Relaxed structures from a DFT study of HI adsorbed on fluorinated α-Al2O3(0001), with 15.3 bridging F per nm²

They can include metastable forms and reference structures, such as a clean host or a free molecule. Learned potentials proposed many of the starting structures, and made any amorphous part.

A slab (Al42F42HIO42), relaxed in r2SCAN+rVV10 with the first 28 atoms held:
128
Lattice="12.5758 0 0 -6.2879 10.891 0 0 0 23" pbc="T T F"
F 10.91 0.639 5
F 1.387 1.123 5.001
F 3.873 1.349 5.001
F 6.419 2.195 5.001
F 9.472 2.679 5
F -0.618 2.905 5
F 1.928 3.751 5
F 4.981 4.235 5
F 7.466 4.461 5
F -2.563 5.307 5
F 0.489 5.791 5
F 2.975 6.017 5
F 5.521 6.863 5
F -4.002 7.347 5
F -1.516 7.573 5
F 1.03 8.419 5.001
F 4.082 8.903 5
F 6.568 9.129 5
F -3.462 9.975 5
F -0.409 10.459 5
F 2.077 10.684 5
Al 5.391 1.038 5.824
Al 0.899 2.593 5.824
Al 8.984 4.149 5.824
Al 4.492 5.705 5.824
Al 0.001 7.261 5.824
Al -4.49 8.817 5.824
Al 3.594 10.373 5.824
Al 2.696 0.518 6.153
Al 10.78 2.075 6.152
Al 6.289 3.631 6.152
Al 1.797 5.186 6.152
Al -2.694 6.742 6.152
Al 5.391 8.298 6.152
Al 0.899 9.854 6.152
O 4.28 0.076 7.066
O 6.778 0.556 7.066
O 9.605 0.924 7.066
O -0.211 1.632 7.066
O 2.287 2.112 7.066
O 5.114 2.48 7.066
O 7.873 3.188 7.066
O 10.371 3.668 7.066
O 0.622 4.036 7.066
O 3.381 4.744 7.065
O 5.88 5.224 7.066
O 8.707 5.591 7.066
O -1.11 6.3 7.066
O 1.389 6.78 7.066
O 4.215 7.147 7.065
O 6.975 7.856 7.065
O -3.103 8.335 7.066
O -0.276 8.703 7.066
O 2.483 9.412 7.066
O 4.982 9.892 7.066
O -4.767 10.259 7.066
Al 0.001 0 7.881
Al 8.086 1.556 7.881
Al 3.594 3.112 7.879
Al -0.898 4.668 7.881
Al 7.187 6.224 7.881
Al 2.696 7.78 7.88
Al -1.796 9.335 7.881
Al 5.391 1.036 8.425
Al 0.899 2.593 8.426
Al 8.984 4.149 8.426
Al 4.493 5.705 8.425
Al 0 7.261 8.425
Al -4.49 8.816 8.425
Al 3.594 10.373 8.426
O 8.361 0.113 9.242
O 11.188 0.483 9.241
O 1.113 0.961 9.242
O 3.87 1.668 9.241
O 6.697 2.038 9.241
O 9.197 2.517 9.242
O -0.621 3.225 9.242
O 2.206 3.595 9.243
O 4.705 4.073 9.241
O 7.463 4.78 9.242
O -2.285 5.15 9.241
O 0.214 5.629 9.241
O 2.972 6.335 9.241
O 5.799 6.706 9.241
O 8.299 7.184 9.241
O -1.519 7.892 9.241
O 1.307 8.261 9.242
O 3.807 8.74 9.241
O 6.565 9.448 9.241
O -3.184 9.817 9.241
O -0.684 10.296 9.242
Al 2.695 0.517 10.163
Al 10.78 2.075 10.164
Al 6.289 3.63 10.16
Al 1.796 5.188 10.16
Al -2.694 6.742 10.163
Al 5.392 8.298 10.162
Al 0.899 9.855 10.164
Al 0 -0.001 10.477
Al 8.085 1.556 10.477
Al 3.594 3.108 10.472
Al -0.897 4.668 10.477
Al 7.188 6.225 10.477
Al 2.695 7.781 10.475
Al -1.796 9.335 10.477
F 7.055 0.402 11.31
F 9.6 1.243 11.31
F -0.485 1.469 11.31
F 2.565 1.957 11.31
F 5.107 2.802 11.312
F 7.598 3.026 11.309
F -1.926 3.513 11.31
F 0.62 4.355 11.309
F 3.114 4.579 11.314
F 6.154 5.069 11.308
F 8.702 5.909 11.309
F -1.382 6.136 11.31
F 1.672 6.622 11.312
F 4.211 7.461 11.304
F 6.701 7.693 11.309
F -2.825 8.18 11.31
F -0.281 9.021 11.31
F 2.21 9.249 11.31
F 5.258 9.735 11.308
F -4.773 10.577 11.31
F -2.282 10.804 11.31
H 4.376 5.504 13.248
I 4.782 6.155 14.666

A slab (Al42F42HIO42), relaxed in r2SCAN+rVV10 with the first 28 atoms held:
128
Lattice="12.5758 0 0 -6.2879 10.891 0 0 0 23" pbc="T T F"
F 10.91 0.639 5
F 1.387 1.123 5.001
F 3.873 1.349 5.001
F 6.419 2.195 5.001
F 9.472 2.679 5
F -0.618 2.905 5
F 1.928 3.751 5
F 4.981 4.235 5
F 7.466 4.461 5
F -2.563 5.307 5
F 0.489 5.791 5
F 2.975 6.017 5
F 5.521 6.863 5
F -4.002 7.347 5
F -1.516 7.573 5
F 1.03 8.419 5.001
F 4.082 8.903 5
F 6.568 9.129 5
F -3.462 9.975 5
F -0.409 10.459 5
F 2.077 10.684 5
Al 5.391 1.038 5.824
Al 0.899 2.593 5.824
Al 8.984 4.149 5.824
Al 4.492 5.705 5.824
Al 0.001 7.261 5.824
Al -4.49 8.817 5.824
Al 3.594 10.373 5.824
Al 2.696 0.519 6.153
Al 10.78 2.075 6.152
Al 6.289 3.631 6.152
Al 1.797 5.186 6.152
Al -2.694 6.742 6.152
Al 5.39 8.299 6.152
Al 0.899 9.854 6.153
O 4.28 0.076 7.066
O 6.778 0.556 7.066
O 9.605 0.924 7.066
O -0.211 1.632 7.066
O 2.287 2.112 7.066
O 5.114 2.48 7.066
O 7.873 3.188 7.066
O 10.371 3.668 7.066
O 0.622 4.036 7.066
O 3.382 4.744 7.065
O 5.88 5.224 7.066
O 8.706 5.591 7.066
O -1.11 6.3 7.066
O 1.389 6.78 7.066
O 4.215 7.147 7.066
O 6.975 7.856 7.065
O -3.102 8.336 7.066
O -0.276 8.703 7.066
O 2.483 9.412 7.066
O 4.982 9.892 7.066
O -4.767 10.259 7.066
Al 0.001 0 7.882
Al 8.086 1.556 7.881
Al 3.594 3.112 7.88
Al -0.897 4.668 7.881
Al 7.187 6.224 7.88
Al 2.696 7.78 7.881
Al -1.795 9.335 7.882
Al 5.39 1.036 8.425
Al 0.899 2.593 8.426
Al 8.984 4.149 8.426
Al 4.492 5.706 8.425
Al 0.001 7.261 8.426
Al -4.49 8.817 8.425
Al 3.594 10.373 8.426
O 8.362 0.113 9.242
O 11.189 0.482 9.242
O 1.113 0.961 9.242
O 3.871 1.668 9.242
O 6.697 2.038 9.241
O 9.197 2.517 9.242
O -0.621 3.224 9.242
O 2.207 3.595 9.243
O 4.706 4.073 9.241
O 7.463 4.78 9.242
O -2.285 5.15 9.242
O 0.215 5.629 9.241
O 2.972 6.336 9.241
O 5.8 6.706 9.24
O 8.3 7.185 9.241
O -1.519 7.892 9.242
O 1.308 8.262 9.242
O 3.807 8.74 9.241
O 6.566 9.448 9.241
O -3.183 9.818 9.242
O -0.684 10.296 9.242
Al 2.695 0.517 10.164
Al 10.78 2.075 10.164
Al 6.289 3.629 10.158
Al 1.797 5.187 10.162
Al -2.692 6.742 10.163
Al 5.392 8.299 10.161
Al 0.899 9.854 10.164
Al 0 0 10.478
Al 8.086 1.556 10.477
Al 3.593 3.109 10.474
Al -0.896 4.668 10.477
Al 7.19 6.226 10.474
Al 2.695 7.78 10.477
Al -1.795 9.335 10.477
F 7.056 0.402 11.31
F 9.6 1.243 11.311
F -0.485 1.469 11.311
F 2.565 1.957 11.31
F 5.108 2.804 11.312
F 7.598 3.026 11.309
F -1.926 3.513 11.31
F 0.62 4.353 11.309
F 3.114 4.581 11.311
F 6.155 5.071 11.31
F 8.702 5.909 11.31
F -1.382 6.136 11.31
F 1.669 6.623 11.31
F 4.213 7.46 11.303
F 6.701 7.691 11.31
F -2.825 8.18 11.31
F -0.28 9.022 11.31
F 2.211 9.249 11.31
F 5.259 9.734 11.309
F -4.772 10.576 11.31
F -2.281 10.804 11.31
H 4.683 5.544 13.211
I 4.516 6.191 14.678

A slab (Al42F42HIO42), relaxed in r2SCAN+rVV10 with the first 28 atoms held:
128
Lattice="12.5758 0 0 -6.2879 10.891 0 0 0 23" pbc="T T F"
F 10.91 0.639 5
F 1.387 1.123 5.001
F 3.873 1.349 5.001
F 6.419 2.195 5.001
F 9.472 2.679 5
F -0.618 2.905 5
F 1.928 3.751 5
F 4.981 4.235 5
F 7.466 4.461 5
F -2.563 5.307 5
F 0.489 5.791 5
F 2.975 6.017 5
F 5.521 6.863 5
F -4.002 7.347 5
F -1.516 7.573 5
F 1.03 8.419 5.001
F 4.082 8.903 5
F 6.568 9.129 5
F -3.462 9.975 5
F -0.409 10.459 5
F 2.077 10.684 5
Al 5.391 1.038 5.824
Al 0.899 2.593 5.824
Al 8.984 4.149 5.824
Al 4.492 5.705 5.824
Al 0.001 7.261 5.824
Al -4.49 8.817 5.824
Al 3.594 10.373 5.824
Al 2.696 0.519 6.153
Al 10.78 2.075 6.152
Al 6.289 3.631 6.152
Al 1.797 5.186 6.152
Al -2.694 6.742 6.152
Al 5.39 8.299 6.152
Al 0.899 9.854 6.153
O 4.28 0.076 7.066
O 6.778 0.556 7.066
O 9.605 0.924 7.066
O -0.212 1.632 7.066
O 2.287 2.112 7.066
O 5.113 2.48 7.066
O 7.873 3.188 7.066
O 10.371 3.668 7.066
O 0.622 4.036 7.066
O 3.382 4.744 7.065
O 5.88 5.224 7.066
O 8.706 5.591 7.066
O -1.11 6.3 7.066
O 1.389 6.78 7.066
O 4.215 7.147 7.066
O 6.975 7.856 7.065
O -3.103 8.336 7.066
O -0.276 8.703 7.066
O 2.483 9.412 7.066
O 4.982 9.892 7.066
O -4.767 10.259 7.066
Al 0.001 0 7.881
Al 8.086 1.556 7.881
Al 3.594 3.112 7.88
Al -0.897 4.668 7.881
Al 7.187 6.224 7.879
Al 2.696 7.78 7.882
Al -1.795 9.335 7.882
Al 5.39 1.036 8.425
Al 0.899 2.593 8.426
Al 8.984 4.149 8.426
Al 4.492 5.705 8.425
Al 0.001 7.261 8.426
Al -4.49 8.817 8.425
Al 3.594 10.373 8.426
O 8.362 0.113 9.242
O 11.188 0.482 9.242
O 1.113 0.961 9.242
O 3.871 1.668 9.242
O 6.696 2.038 9.242
O 9.196 2.517 9.242
O -0.621 3.224 9.241
O 2.206 3.594 9.241
O 4.707 4.073 9.241
O 7.462 4.78 9.243
O -2.286 5.15 9.242
O 0.214 5.628 9.241
O 2.972 6.336 9.241
O 5.8 6.706 9.241
O 8.3 7.185 9.241
O -1.519 7.892 9.242
O 1.308 8.262 9.242
O 3.807 8.74 9.241
O 6.566 9.448 9.241
O -3.183 9.818 9.242
O -0.684 10.296 9.242
Al 2.695 0.518 10.164
Al 10.78 2.075 10.164
Al 6.288 3.629 10.159
Al 1.796 5.187 10.162
Al -2.692 6.742 10.163
Al 5.391 8.299 10.16
Al 0.899 9.854 10.164
Al 0 0 10.477
Al 8.085 1.556 10.477
Al 3.593 3.11 10.474
Al -0.897 4.667 10.477
Al 7.19 6.226 10.473
Al 2.694 7.78 10.478
Al -1.795 9.335 10.477
F 7.056 0.402 11.31
F 9.6 1.243 11.311
F -0.485 1.469 11.31
F 2.564 1.957 11.31
F 5.107 2.804 11.313
F 7.597 3.027 11.31
F -1.926 3.513 11.31
F 0.619 4.353 11.308
F 3.112 4.582 11.306
F 6.156 5.073 11.314
F 8.701 5.91 11.31
F -1.382 6.136 11.31
F 1.666 6.623 11.308
F 4.213 7.461 11.305
F 6.7 7.69 11.311
F -2.825 8.18 11.31
F -0.281 9.022 11.31
F 2.211 9.249 11.31
F 5.259 9.735 11.309
F -4.773 10.577 11.31
F -2.281 10.804 11.31
H 4.709 5.591 13.261
I 3.937 5.957 14.629
